Relaxed surfaces of LaIr3B (R3m)

Miller indices refer to the conventional cell with roughly a = 5.5 Å, c = 53.8 Å. A slab's termination, or an adsorbate's site, needn't be the most stable one. Unless it was free, the lattice is the bulk crystal's, which may come from another functional.

A (1 0 -1 10) slab (18 B, 54 Ir and 18 La atoms), relaxed in RPBE with the first 32 atoms held:
90
Lattice="5.5771 0 0 0 24.2487 0 0 0 25.9753" pbc="T T F"
La 0 16.512 10.932
La 2.789 18.373 11.432
Ir 2.789 3.603 11.628
La 2.789 8.407 11.669
B 2.789 22.906 11.713
Ir 2.789 0.923 11.848
B 2.789 12.972 11.921
Ir 2.789 15.128 12.112
Ir 1.364 21.278 12.059
Ir 4.213 21.278 12.059
Ir 1.391 11.261 12.362
Ir 4.186 11.261 12.362
Ir 0 7.392 12.569
Ir 0 4.678 12.827
B 0 9.578 12.782
La 0 24.095 12.81
Ir 0 19.026 13.005
La 0 14.057 13.111
Ir 1.39 2.532 13.659
Ir 4.187 2.532 13.659
Ir 2.789 22.917 13.904
La 2.789 5.746 14.031
B 2.789 10.655 13.979
Ir 1.363 16.767 13.959
Ir 4.214 16.767 13.959
B 2.789 0.834 14.087
Ir 2.789 12.868 14.172
B 2.789 15.149 14.294
Ir 1.395 8.996 14.376
Ir 4.182 8.996 14.376
La 2.789 19.718 14.544
La 0 21.58 15.043
La 0 5.44 8.036
La 0 15.144 7.988
B 0 9.497 8.338
B 0 19.535 8.26
Ir 0 21.609 8.362
Ir 0 0.857 8.48
Ir 1.469 17.992 8.647
Ir 4.108 17.992 8.647
Ir 0 11.57 8.69
Ir 1.449 7.96 8.839
Ir 4.128 7.96 8.839
Ir 2.789 1.37 8.917
B 2.789 6.116 8.986
La 2.789 21.06 8.963
Ir 2.789 3.925 9.096
La 2.789 11.004 9.08
Ir 2.789 15.788 9.393
Ir 1.385 23.597 10.091
Ir 4.192 23.597 10.091
Ir 1.427 13.542 10.334
Ir 4.15 13.542 10.334
B 0 7.378 10.361
Ir 0 19.648 10.406
B 0 21.868 10.443
La 0 2.623 10.591
Ir 0 9.575 10.603
Ir 1.378 5.675 10.715
Ir 4.2 5.675 10.715
B 0 11.93 10.74
Ir 0 6.787 15.152
B 0 1.865 15.315
Ir 0 4.121 15.37
La 0 11.602 15.38
B 0 16.236 15.526
Ir 0 18.417 15.646
Ir 1.415 0.197 15.67
Ir 4.162 0.197 15.67
Ir 1.404 14.533 15.937
Ir 4.173 14.533 15.937
Ir 2.789 10.585 16.136
B 2.789 12.808 16.377
Ir 2.789 7.832 16.485
Ir 2.789 22.268 16.636
La 2.789 2.833 16.738
Ir 1.423 5.647 17.077
Ir 4.154 5.647 17.077
La 2.789 17.062 17.056
Ir 0 2.067 17.382
La 0 8.563 17.417
Ir 1.468 20.069 17.366
Ir 4.109 20.069 17.366
B 0 14.03 17.624
Ir 0 16.335 17.622
B 0 4.12 17.652
B 0 18.54 17.77
Ir 1.399 12.479 17.851
Ir 4.178 12.479 17.851
La 0 22.927 18.063

A (1 0 -1 10) slab (18 B, 54 Ir and 18 La atoms), relaxed in RPBE with the first 60 atoms held:
90
Lattice="5.5771 0 0 0 24.2487 0 0 0 25.9753" pbc="T T F"
La 0 22.927 6.663
Ir 1.399 12.479 6.875
Ir 4.178 12.479 6.875
B 0 18.54 6.955
B 0 4.12 7.073
B 0 14.03 7.101
Ir 0 16.335 7.104
Ir 0 2.067 7.343
La 0 8.563 7.308
Ir 1.468 20.069 7.359
Ir 4.109 20.069 7.359
Ir 1.423 5.647 7.649
Ir 4.154 5.647 7.649
La 2.789 17.062 7.669
La 2.789 2.833 7.987
Ir 2.789 22.268 8.089
Ir 2.789 7.832 8.24
B 2.789 12.808 8.348
Ir 2.789 10.585 8.59
Ir 1.404 14.533 8.789
Ir 4.173 14.533 8.789
Ir 1.415 0.197 9.056
Ir 4.162 0.197 9.056
Ir 0 18.417 9.079
B 0 16.236 9.199
La 0 11.602 9.345
B 0 1.865 9.41
Ir 0 4.121 9.355
Ir 0 6.787 9.573
La 0 21.58 9.682
La 2.789 19.718 10.182
Ir 1.395 8.996 10.35
Ir 4.182 8.996 10.35
B 2.789 15.149 10.431
B 2.789 0.834 10.638
Ir 2.789 12.868 10.553
La 2.789 5.746 10.694
B 2.789 10.655 10.746
Ir 1.363 16.767 10.767
Ir 4.214 16.767 10.767
Ir 2.789 22.917 10.821
Ir 1.39 2.532 11.066
Ir 4.187 2.532 11.066
La 0 14.057 11.614
Ir 0 19.026 11.72
Ir 0 4.678 11.898
B 0 9.578 11.943
La 0 24.095 11.915
Ir 0 7.392 12.156
Ir 1.391 11.261 12.363
Ir 4.186 11.261 12.363
Ir 2.789 15.128 12.613
Ir 1.364 21.278 12.667
Ir 4.213 21.278 12.667
B 2.789 12.972 12.804
Ir 2.789 0.923 12.878
B 2.789 22.906 13.012
Ir 2.789 3.603 13.097
La 2.789 8.407 13.057
La 2.789 18.373 13.294
La 0 16.544 13.68
Ir 1.377 5.675 14.011
Ir 4.2 5.675 14.011
B 0 11.943 13.978
La 0 2.623 14.136
Ir 0 9.575 14.121
Ir 0 19.649 14.318
B 0 21.87 14.279
B 0 7.38 14.365
Ir 1.427 13.554 14.389
Ir 4.15 13.554 14.389
Ir 1.385 23.596 14.633
Ir 4.192 23.596 14.633
Ir 2.789 15.821 15.291
Ir 2.789 3.924 15.63
La 2.789 11.009 15.632
B 2.789 6.116 15.739
Ir 2.789 1.369 15.81
La 2.789 21.057 15.765
Ir 1.45 7.962 15.886
Ir 4.127 7.962 15.886
Ir 0 11.574 16.024
Ir 1.467 18.002 16.082
Ir 4.11 18.002 16.082
Ir 0 0.853 16.247
B 0 9.5 16.382
Ir 0 21.621 16.362
B 0 19.549 16.465
La 0 5.442 16.69
La 0 15.241 16.699

A (1 0 -1 10) slab with N added as an adsorbate (18 B, 54 Ir, 18 La and 1 N atoms), relaxed in RPBE with the first 60 atoms held:
91
Lattice="5.5771 0 0 0 24.2487 0 0 0 25.9753" pbc="T T F"
La 0 15.144 6.738
La 0 5.44 6.786
B 0 19.535 7.01
B 0 9.497 7.088
Ir 0 21.609 7.112
Ir 0 0.857 7.23
Ir 0 11.57 7.44
Ir 1.469 17.992 7.397
Ir 4.108 17.992 7.397
Ir 1.449 7.96 7.589
Ir 4.128 7.96 7.589
Ir 2.789 1.37 7.667
B 2.789 6.116 7.736
La 2.789 21.06 7.713
Ir 2.789 3.925 7.846
La 2.789 11.004 7.83
Ir 2.789 15.788 8.143
Ir 1.385 23.597 8.841
Ir 4.192 23.597 8.841
B 0 7.378 9.111
Ir 1.427 13.542 9.084
Ir 4.15 13.542 9.084
Ir 0 19.648 9.156
B 0 21.868 9.193
La 0 2.623 9.341
Ir 0 9.575 9.353
Ir 1.378 5.675 9.465
Ir 4.2 5.675 9.465
B 0 11.93 9.49
La 0 16.512 9.682
La 2.789 18.373 10.182
Ir 2.789 3.603 10.378
La 2.789 8.407 10.419
B 2.789 22.906 10.463
Ir 2.789 0.923 10.598
B 2.789 12.972 10.671
Ir 1.364 21.278 10.809
Ir 4.213 21.278 10.809
Ir 2.789 15.128 10.862
Ir 1.391 11.261 11.112
Ir 4.186 11.261 11.112
Ir 0 7.392 11.319
B 0 9.578 11.532
Ir 0 4.678 11.577
La 0 24.095 11.56
Ir 0 19.026 11.755
La 0 14.057 11.861
Ir 1.39 2.532 12.409
Ir 4.187 2.532 12.409
B 2.789 10.655 12.729
Ir 1.363 16.767 12.709
Ir 4.214 16.767 12.709
Ir 2.789 22.917 12.654
B 2.789 0.834 12.837
La 2.789 5.746 12.781
Ir 2.789 12.868 12.922
B 2.789 15.149 13.044
Ir 1.395 8.996 13.126
Ir 4.182 8.996 13.126
La 2.789 19.718 13.294
La 0 21.602 13.72
Ir 5.575 6.81 13.919
B 0 1.912 14.083
Ir 0 4.136 14.117
La 5.576 11.606 14.108
B 0 16.235 14.299
Ir 1.405 0.239 14.397
Ir 4.173 0.238 14.396
Ir 0 18.411 14.463
Ir 1.408 14.524 14.675
Ir 4.169 14.524 14.676
Ir 2.789 10.565 14.887
B 2.789 12.8 15.115
Ir 2.794 7.829 15.227
Ir 2.789 22.41 15.435
La 2.789 2.849 15.505
Ir 1.421 5.657 15.83
Ir 4.159 5.653 15.833
La 2.789 17.095 15.774
Ir 1.476 20.196 15.99
Ir 4.1 20.197 15.989
Ir 0.001 2.082 16.152
La 0.006 8.601 16.172
B 0.007 4.131 16.414
B 0.001 13.961 16.4
Ir 0.001 16.1 16.42
Ir 1.405 12.404 16.584
Ir 4.172 12.405 16.585
B 5.576 18.829 16.765
La 0.001 22.994 16.804
N 0 17.662 17.527

A (1 0 -1 10) slab with N added as an adsorbate (18 B, 54 Ir, 18 La and 1 N atoms), relaxed in RPBE with the first 60 atoms held:
91
Lattice="5.5771 0 0 0 24.2487 0 0 0 25.9753" pbc="T T F"
La 0 15.144 6.738
La 0 5.44 6.786
B 0 19.535 7.01
B 0 9.497 7.088
Ir 0 21.609 7.112
Ir 0 0.857 7.23
Ir 0 11.57 7.44
Ir 1.469 17.992 7.397
Ir 4.108 17.992 7.397
Ir 1.449 7.96 7.589
Ir 4.128 7.96 7.589
Ir 2.789 1.37 7.667
B 2.789 6.116 7.736
La 2.789 21.06 7.713
Ir 2.789 3.925 7.846
La 2.789 11.004 7.83
Ir 2.789 15.788 8.143
Ir 1.385 23.597 8.841
Ir 4.192 23.597 8.841
B 0 7.378 9.111
Ir 1.427 13.542 9.084
Ir 4.15 13.542 9.084
Ir 0 19.648 9.156
B 0 21.868 9.193
La 0 2.623 9.341
Ir 0 9.575 9.353
Ir 1.378 5.675 9.465
Ir 4.2 5.675 9.465
B 0 11.93 9.49
La 0 16.512 9.682
La 2.789 18.373 10.182
Ir 2.789 3.603 10.378
La 2.789 8.407 10.419
B 2.789 22.906 10.463
Ir 2.789 0.923 10.598
B 2.789 12.972 10.671
Ir 1.364 21.278 10.809
Ir 4.213 21.278 10.809
Ir 2.789 15.128 10.862
Ir 1.391 11.261 11.112
Ir 4.186 11.261 11.112
Ir 0 7.392 11.319
B 0 9.578 11.532
Ir 0 4.678 11.577
La 0 24.095 11.56
Ir 0 19.026 11.755
La 0 14.057 11.861
Ir 1.39 2.532 12.409
Ir 4.187 2.532 12.409
B 2.789 10.655 12.729
Ir 1.363 16.767 12.709
Ir 4.214 16.767 12.709
Ir 2.789 22.917 12.654
B 2.789 0.834 12.837
La 2.789 5.746 12.781
Ir 2.789 12.868 12.922
B 2.789 15.149 13.044
Ir 1.395 8.996 13.126
Ir 4.182 8.996 13.126
La 2.789 19.718 13.294
La 0 21.554 13.739
Ir 0 6.8 13.912
B 0 1.887 14.056
Ir 5.576 4.13 14.121
La 0.003 11.599 14.119
B 0 16.211 14.261
Ir 1.415 0.205 14.42
Ir 4.162 0.205 14.42
Ir 0 18.391 14.406
Ir 1.405 14.518 14.684
Ir 4.172 14.518 14.683
Ir 2.791 10.576 14.888
B 2.788 12.8 15.127
Ir 2.785 7.829 15.233
Ir 2.789 22.333 15.402
La 2.789 2.844 15.483
Ir 1.417 5.651 15.831
Ir 4.156 5.652 15.831
La 2.789 17.099 15.824
Ir 0.001 2.061 16.13
La 5.571 8.585 16.173
Ir 1.319 20.1 16.261
Ir 4.256 20.101 16.261
B 5.576 4.122 16.407
B 0 13.966 16.359
Ir 0 16.271 16.36
B 5.575 18.415 16.523
Ir 1.4 12.429 16.594
Ir 4.177 12.43 16.594
La 0.003 23.13 16.821
N 2.787 21.177 16.995

A (1 0 -1 10) slab with N added as an adsorbate (18 B, 54 Ir, 18 La and 1 N atoms), relaxed in RPBE with the first 60 atoms held:
91
Lattice="5.5771 0 0 0 24.2487 0 0 0 25.9753" pbc="T T F"
La 0 22.927 6.663
Ir 1.399 12.479 6.875
Ir 4.178 12.479 6.875
B 0 18.54 6.955
B 0 4.12 7.073
B 0 14.03 7.101
Ir 0 16.335 7.104
Ir 0 2.067 7.343
La 0 8.563 7.308
Ir 1.468 20.069 7.359
Ir 4.109 20.069 7.359
Ir 1.423 5.647 7.649
Ir 4.154 5.647 7.649
La 2.789 17.062 7.669
La 2.789 2.833 7.987
Ir 2.789 22.268 8.089
Ir 2.789 7.832 8.24
B 2.789 12.808 8.348
Ir 2.789 10.585 8.59
Ir 1.404 14.533 8.789
Ir 4.173 14.533 8.789
Ir 1.415 0.197 9.056
Ir 4.162 0.197 9.056
Ir 0 18.417 9.079
B 0 16.236 9.199
La 0 11.602 9.345
B 0 1.865 9.41
Ir 0 4.121 9.355
Ir 0 6.787 9.573
La 0 21.58 9.682
La 2.789 19.718 10.182
Ir 1.395 8.996 10.35
Ir 4.182 8.996 10.35
B 2.789 15.149 10.431
B 2.789 0.834 10.638
Ir 2.789 12.868 10.553
La 2.789 5.746 10.694
B 2.789 10.655 10.746
Ir 1.363 16.767 10.767
Ir 4.214 16.767 10.767
Ir 2.789 22.917 10.821
Ir 1.39 2.532 11.066
Ir 4.187 2.532 11.066
La 0 14.057 11.614
Ir 0 19.026 11.72
Ir 0 4.678 11.898
B 0 9.578 11.943
La 0 24.095 11.915
Ir 0 7.392 12.156
Ir 1.391 11.261 12.363
Ir 4.186 11.261 12.363
Ir 2.789 15.128 12.613
Ir 1.364 21.278 12.667
Ir 4.213 21.278 12.667
B 2.789 12.972 12.804
Ir 2.789 0.923 12.878
B 2.789 22.906 13.012
Ir 2.789 3.603 13.097
La 2.789 8.407 13.057
La 2.789 18.373 13.294
La 5.57 16.539 13.68
Ir 1.311 5.691 14.006
B 5.575 11.943 13.977
La 5.519 2.677 14.065
Ir 4.148 5.65 14.074
Ir 5.572 9.576 14.118
Ir 0.011 19.643 14.32
B 0.062 21.871 14.279
B 5.542 7.382 14.364
Ir 1.423 13.552 14.384
Ir 4.147 13.551 14.387
Ir 1.465 23.555 14.646
Ir 4.265 23.556 14.646
Ir 2.778 15.805 15.296
La 2.777 11.012 15.628
Ir 2.519 3.958 15.712
B 2.724 6.123 15.716
La 2.816 21.06 15.787
Ir 3.17 1.318 15.882
Ir 1.422 7.97 15.889
Ir 4.099 7.975 15.885
Ir 5.565 11.577 16.026
Ir 1.476 17.983 16.076
Ir 4.116 17.986 16.075
Ir 0.133 0.971 16.273
N 1.588 2.33 16.436
B 5.533 9.508 16.381
Ir 0.026 21.587 16.363
B 0.004 19.512 16.466
La 5.526 5.486 16.731
La 5.562 15.228 16.704

A (1 0 -1 10) slab (18 B, 54 Ir and 18 La atoms), relaxed in RPBE with the first 60 atoms held:
90
Lattice="5.5771 0 0 0 24.2487 0 0 0 25.9753" pbc="T T F"
La 0 15.144 6.738
La 0 5.44 6.786
B 0 19.535 7.01
B 0 9.497 7.088
Ir 0 21.609 7.112
Ir 0 0.857 7.23
Ir 0 11.57 7.44
Ir 1.469 17.992 7.397
Ir 4.108 17.992 7.397
Ir 1.449 7.96 7.589
Ir 4.128 7.96 7.589
Ir 2.789 1.37 7.667
B 2.789 6.116 7.736
La 2.789 21.06 7.713
Ir 2.789 3.925 7.846
La 2.789 11.004 7.83
Ir 2.789 15.788 8.143
Ir 1.385 23.597 8.841
Ir 4.192 23.597 8.841
B 0 7.378 9.111
Ir 1.427 13.542 9.084
Ir 4.15 13.542 9.084
Ir 0 19.648 9.156
B 0 21.868 9.193
La 0 2.623 9.341
Ir 0 9.575 9.353
Ir 1.378 5.675 9.465
Ir 4.2 5.675 9.465
B 0 11.93 9.49
La 0 16.512 9.682
La 2.789 18.373 10.182
Ir 2.789 3.603 10.378
La 2.789 8.407 10.419
B 2.789 22.906 10.463
Ir 2.789 0.923 10.598
B 2.789 12.972 10.671
Ir 1.364 21.278 10.809
Ir 4.213 21.278 10.809
Ir 2.789 15.128 10.862
Ir 1.391 11.261 11.112
Ir 4.186 11.261 11.112
Ir 0 7.392 11.319
B 0 9.578 11.532
Ir 0 4.678 11.577
La 0 24.095 11.56
Ir 0 19.026 11.755
La 0 14.057 11.861
Ir 1.39 2.532 12.409
Ir 4.187 2.532 12.409
B 2.789 10.655 12.729
Ir 1.363 16.767 12.709
Ir 4.214 16.767 12.709
Ir 2.789 22.917 12.654
B 2.789 0.834 12.837
La 2.789 5.746 12.781
Ir 2.789 12.868 12.922
B 2.789 15.149 13.044
Ir 1.395 8.996 13.126
Ir 4.182 8.996 13.126
La 2.789 19.718 13.294
La 0 21.55 13.703
Ir 0.012 6.788 13.903
B 0.002 1.858 14.065
Ir 5.576 4.118 14.119
La 0.003 11.601 14.13
B 5.576 16.234 14.277
Ir 1.41 0.187 14.413
Ir 4.16 0.192 14.418
Ir 0 18.415 14.394
Ir 1.404 14.533 14.686
Ir 4.174 14.532 14.688
Ir 2.791 10.586 14.886
B 2.786 12.807 15.125
Ir 2.755 7.831 15.235
Ir 2.789 22.253 15.359
La 2.788 2.827 15.482
Ir 1.411 5.632 15.836
Ir 4.139 5.657 15.815
La 2.789 17.061 15.809
Ir 5.569 2.067 16.129
Ir 1.469 20.064 16.109
Ir 4.109 20.065 16.11
La 5.532 8.56 16.171
B 5.527 4.119 16.399
B 5.575 14.034 16.38
Ir 0 16.334 16.373
B 0 18.538 16.518
Ir 1.398 12.486 16.602
Ir 4.178 12.474 16.596
La 0 22.86 16.778

A (10-11) slab (12 B, 36 Ir and 12 La atoms), relaxed in RPBE with the first 21 atoms held:
60
Lattice="5.5771 0 0 -2.7886 18.2042 0 0 0 25.0665" pbc="T T F"
Ir 1.425 0.278 10.669
Ir 4.152 0.278 10.669
B 0 9.23 10.7
Ir 0 5.54 11.027
B 0 1.792 11.36
La 2.789 15.75 11.737
Ir 0 13.936 11.862
La 2.789 12.481 12.027
Ir 0 10.894 12.172
La 2.789 9.227 12.316
Ir 0 7.875 12.435
La 2.789 5.682 12.631
Ir 0 3.533 12.817
La 2.789 2.095 12.949
Ir 0 0.497 13.127
La 0 16.949 13.247
B 0 12.654 13.628
B 0 9.505 13.908
Ir 0 5.817 14.235
Ir -1.426 14.154 14.321
Ir 1.426 14.154 14.321
Ir 2.789 3.145 8.145
La 0 1.717 8.258
La 0 5.552 8.273
Ir 2.789 0.067 8.352
La 2.789 16.339 8.506
B 2.789 12.264 9.186
B 2.789 9.13 9.329
Ir 2.789 5.458 9.505
Ir -1.363 13.72 9.547
Ir 1.363 13.72 9.547
B 2.789 1.705 9.648
Ir -1.406 10.704 9.727
Ir 1.406 10.704 9.727
Ir 1.407 7.758 9.998
Ir 4.17 7.758 9.998
Ir 0 16.119 10.028
B 0 12.311 10.353
Ir 1.405 3.324 10.466
Ir 4.172 3.324 10.466
B 0 2.117 14.61
Ir -1.387 11.085 14.579
Ir 1.387 11.085 14.579
Ir 1.423 8.106 14.731
Ir 4.155 8.106 14.731
Ir 2.789 16.519 14.931
Ir 1.419 3.664 15.19
Ir 4.158 3.664 15.19
Ir 1.363 0.686 15.443
Ir 4.214 0.686 15.443
B 2.789 12.72 15.37
Ir 2.789 5.901 15.461
B 2.789 9.673 15.717
B 2.789 2.16 15.816
La 0 16.377 16.491
Ir 2.789 14.365 16.633
La 0 12.833 16.736
Ir 2.789 8.088 17.035
Ir 2.789 11.323 16.999
La 0 9.264 17.056

A (10-11) slab (12 B, 36 Ir and 12 La atoms), relaxed in RPBE with the first 36 atoms held:
60
Lattice="5.5771 0 0 -2.7886 18.2042 0 0 0 25.0665" pbc="T T F"
Ir 2.789 3.145 6.895
La 0 1.717 7.008
La 0 5.552 7.023
Ir 2.789 0.067 7.102
La 2.789 16.339 7.256
B 2.789 12.264 7.936
B 2.789 9.13 8.079
Ir 2.789 5.458 8.255
Ir -1.363 13.72 8.297
Ir 1.363 13.72 8.297
B 2.789 1.705 8.398
Ir -1.406 10.704 8.477
Ir 1.406 10.704 8.477
Ir 1.407 7.758 8.748
Ir 4.17 7.758 8.748
Ir 0 16.119 8.778
B 0 12.311 9.103
Ir 1.405 3.324 9.216
Ir 4.172 3.324 9.216
Ir 1.425 0.278 9.419
Ir 4.152 0.278 9.419
B 0 9.23 9.45
Ir 0 5.54 9.777
B 0 1.792 10.11
La 2.789 15.75 10.487
Ir 0 13.936 10.612
La 2.789 12.481 10.777
Ir 0 10.894 10.922
La 2.789 9.227 11.066
Ir 0 7.875 11.185
La 2.789 5.682 11.381
Ir 0 3.533 11.567
La 2.789 2.095 11.699
Ir 0 0.497 11.877
La 0 16.949 11.997
B 0 12.654 12.378
B 0 9.521 12.676
Ir -1.426 14.148 13.078
Ir 1.426 14.148 13.078
Ir -1.389 11.094 13.327
Ir 1.389 11.094 13.327
B 0 2.093 13.369
Ir 0 5.786 13.402
Ir 1.417 8.113 13.5
Ir 4.16 8.113 13.5
Ir 2.789 16.504 13.687
Ir 1.43 3.597 13.974
Ir 4.147 3.597 13.974
Ir 1.359 0.652 14.198
Ir 4.218 0.652 14.198
Ir 2.789 5.872 14.164
B 2.789 12.719 14.157
B 2.789 9.658 14.444
B 2.789 2.09 14.614
La 0 16.344 15.245
Ir 2.789 14.379 15.388
La 0 12.815 15.495
Ir 2.789 8.1 15.8
La 0 9.248 15.832
Ir 2.789 11.275 15.752

A (10-11) slab (12 B, 36 Ir and 12 La atoms), relaxed in RPBE with the first 37 atoms held:
60
Lattice="5.5771 0 0 -2.7886 18.2042 0 0 0 25.0665" pbc="T T F"
Ir 2.789 8.088 6.782
La 0 9.264 6.76
Ir 2.789 11.323 6.817
La 0 12.833 7.08
Ir 2.789 14.365 7.183
La 0 16.377 7.325
B 2.789 2.16 8
B 2.789 9.673 8.099
Ir 1.363 0.686 8.373
Ir 4.214 0.686 8.373
Ir 2.789 5.901 8.356
B 2.789 12.72 8.446
Ir 1.419 3.664 8.627
Ir 4.158 3.664 8.627
Ir 2.789 16.519 8.886
Ir 1.423 8.106 9.085
Ir 4.155 8.106 9.085
B 0 2.117 9.207
Ir -1.387 11.085 9.238
Ir 1.387 11.085 9.238
Ir -1.426 14.154 9.495
Ir 1.426 14.154 9.495
Ir 0 5.817 9.581
B 0 9.505 9.909
B 0 12.654 10.188
La 0 16.949 10.57
Ir 0 0.497 10.69
La 2.789 2.095 10.867
Ir 0 3.533 11
La 2.789 5.682 11.185
Ir 0 7.875 11.381
La 2.789 9.227 11.5
Ir 0 10.894 11.644
La 2.789 12.481 11.789
Ir 0 13.936 11.955
La 2.789 15.75 12.079
B 0 1.792 12.456
Ir 0.007 5.586 12.631
Ir 1.415 0.207 13.122
Ir 4.162 0.208 13.121
B -0.002 9.231 13.182
Ir 1.394 3.341 13.339
Ir 4.182 3.346 13.339
B 0 12.303 13.449
Ir 4.158 7.747 13.807
Ir 1.414 7.751 13.81
Ir 0.001 16.094 13.825
B 2.79 1.692 14.077
Ir -1.408 10.698 14.094
Ir 1.408 10.699 14.093
Ir 2.776 5.449 14.329
Ir -1.36 13.705 14.274
Ir 1.359 13.705 14.274
B 2.788 9.127 14.487
B 2.789 12.261 14.645
La 2.789 16.304 15.327
Ir 2.789 0.091 15.436
La -0.001 1.692 15.515
La -0.013 5.533 15.463
Ir 2.787 3.074 15.638

A (10-11) slab with N added as an adsorbate (12 B, 36 Ir, 12 La and 1 N atoms), relaxed in RPBE with the first 36 atoms held:
61
Lattice="5.5771 0 0 -2.7886 18.2042 0 0 0 25.0665" pbc="T T F"
Ir 2.789 3.145 6.895
La 0 1.717 7.008
La 0 5.552 7.023
Ir 2.789 0.067 7.102
La 2.789 16.339 7.256
B 2.789 12.264 7.936
B 2.789 9.13 8.079
Ir 2.789 5.458 8.255
Ir -1.363 13.72 8.297
Ir 1.363 13.72 8.297
B 2.789 1.705 8.398
Ir -1.406 10.704 8.477
Ir 1.406 10.704 8.477
Ir 1.407 7.758 8.748
Ir 4.17 7.758 8.748
Ir 0 16.119 8.778
B 0 12.311 9.103
Ir 1.405 3.324 9.216
Ir 4.172 3.324 9.216
Ir 1.425 0.278 9.419
Ir 4.152 0.278 9.419
B 0 9.23 9.45
Ir 0 5.54 9.777
B 0 1.792 10.11
La 2.789 15.75 10.487
Ir 0 13.936 10.612
La 2.789 12.481 10.777
Ir 0 10.894 10.922
La 2.789 9.227 11.066
Ir 0 7.875 11.185
La 2.789 5.682 11.381
Ir 0 3.533 11.567
La 2.789 2.095 11.699
Ir 0 0.497 11.877
La 0 16.949 11.997
B 0 12.654 12.378
B -0.053 9.498 12.661
Ir -1.421 14.204 13.07
Ir 1.403 14.2 13.071
Ir 0.138 5.798 13.295
B -0.064 2.128 13.356
Ir -1.399 11.029 13.373
Ir 1.379 11.088 13.353
Ir 4.153 7.984 13.511
Ir 1.42 8.179 13.492
Ir 2.741 16.555 13.795
Ir 4.102 3.732 13.923
B 2.781 12.747 13.876
Ir 1.381 3.56 14.013
Ir 1.358 0.681 14.187
Ir 4.219 0.702 14.203
Ir 2.545 5.897 14.253
B 2.796 2.141 14.606
B 2.764 9.705 14.576
La -0.19 16.425 15.292
Ir 2.775 14.338 15.405
La -0.009 12.903 15.454
Ir 2.795 11.593 15.725
Ir 2.762 8.06 15.79
La -0.076 9.28 15.782
N 2.699 13.136 16.897

A (10-11) slab with N added as an adsorbate (12 B, 36 Ir, 12 La and 1 N atoms), relaxed in RPBE with the first 37 atoms held:
61
Lattice="5.5771 0 0 -2.7886 18.2042 0 0 0 25.0665" pbc="T T F"
Ir 2.789 8.088 6.782
La 0 9.264 6.76
Ir 2.789 11.323 6.817
La 0 12.833 7.08
Ir 2.789 14.365 7.183
La 0 16.377 7.325
B 2.789 2.16 8
B 2.789 9.673 8.099
Ir 1.363 0.686 8.373
Ir 4.214 0.686 8.373
Ir 2.789 5.901 8.356
B 2.789 12.72 8.446
Ir 1.419 3.664 8.627
Ir 4.158 3.664 8.627
Ir 2.789 16.519 8.886
Ir 1.423 8.106 9.085
Ir 4.155 8.106 9.085
B 0 2.117 9.207
Ir -1.387 11.085 9.238
Ir 1.387 11.085 9.238
Ir -1.426 14.154 9.495
Ir 1.426 14.154 9.495
Ir 0 5.817 9.581
B 0 9.505 9.909
B 0 12.654 10.188
La 0 16.949 10.57
Ir 0 0.497 10.69
La 2.789 2.095 10.867
Ir 0 3.533 11
La 2.789 5.682 11.185
Ir 0 7.875 11.381
La 2.789 9.227 11.5
Ir 0 10.894 11.644
La 2.789 12.481 11.789
Ir 0 13.936 11.955
La 2.789 15.75 12.079
B 0 1.792 12.456
Ir -0.03 5.58 12.636
Ir 1.399 0.194 13.134
Ir 4.171 0.206 13.141
B 0.011 9.218 13.189
Ir 4.206 3.342 13.37
Ir 1.373 3.372 13.37
B 0.004 12.293 13.44
Ir 1.44 7.721 13.8
Ir 4.162 7.746 13.809
B 2.773 1.706 13.872
Ir 0.018 16.067 13.873
Ir -1.403 10.69 14.092
Ir 1.413 10.686 14.09
Ir -1.352 13.692 14.276
Ir 1.353 13.686 14.278
Ir 2.826 5.443 14.35
B 2.791 9.125 14.482
B 2.793 12.254 14.639
La 2.827 16.282 15.348
Ir 2.782 0.14 15.455
La 0.012 1.675 15.518
La 0.045 5.531 15.48
Ir 2.788 2.947 15.648
N 2.86 1.455 16.854

A (10-11) slab (12 B, 36 Ir and 12 La atoms), relaxed in RPBE with the first 36 atoms held:
60
Lattice="5.5771 0 0 -2.7886 18.2042 0 0 0 25.0665" pbc="T T F"
Ir 2.789 3.145 6.895
La 0 1.717 7.008
La 0 5.552 7.023
Ir 2.789 0.067 7.102
La 2.789 16.339 7.256
B 2.789 12.264 7.936
B 2.789 9.13 8.079
Ir 2.789 5.458 8.255
Ir -1.363 13.72 8.297
Ir 1.363 13.72 8.297
B 2.789 1.705 8.398
Ir -1.406 10.704 8.477
Ir 1.406 10.704 8.477
Ir 1.407 7.758 8.748
Ir 4.17 7.758 8.748
Ir 0 16.119 8.778
B 0 12.311 9.103
Ir 1.405 3.324 9.216
Ir 4.172 3.324 9.216
Ir 1.425 0.278 9.419
Ir 4.152 0.278 9.419
B 0 9.23 9.45
Ir 0 5.54 9.777
B 0 1.792 10.11
La 2.789 15.75 10.487
Ir 0 13.936 10.612
La 2.789 12.481 10.777
Ir 0 10.894 10.922
La 2.789 9.227 11.066
Ir 0 7.875 11.185
La 2.789 5.682 11.381
Ir 0 3.533 11.567
La 2.789 2.095 11.699
Ir 0 0.497 11.877
La 0 16.949 11.997
B 0 12.654 12.378
B -0.049 9.511 12.673
Ir -1.439 14.154 13.074
Ir 1.41 14.153 13.077
Ir 0.13 5.791 13.318
Ir -1.399 11.069 13.326
Ir 1.379 11.101 13.325
B -0.055 2.112 13.367
Ir 4.154 8.012 13.513
Ir 1.409 8.172 13.494
Ir 2.748 16.514 13.69
Ir 4.108 3.704 13.928
Ir 1.393 3.551 14.009
B 2.773 12.721 14.141
Ir 1.365 0.658 14.186
Ir 4.221 0.672 14.198
Ir 2.562 5.894 14.221
B 2.784 9.668 14.447
B 2.802 2.114 14.604
La -0.18 16.359 15.26
Ir 2.768 14.373 15.385
La -0.008 12.825 15.485
Ir 2.762 8.129 15.811
La -0.055 9.25 15.828
Ir 2.803 11.291 15.751
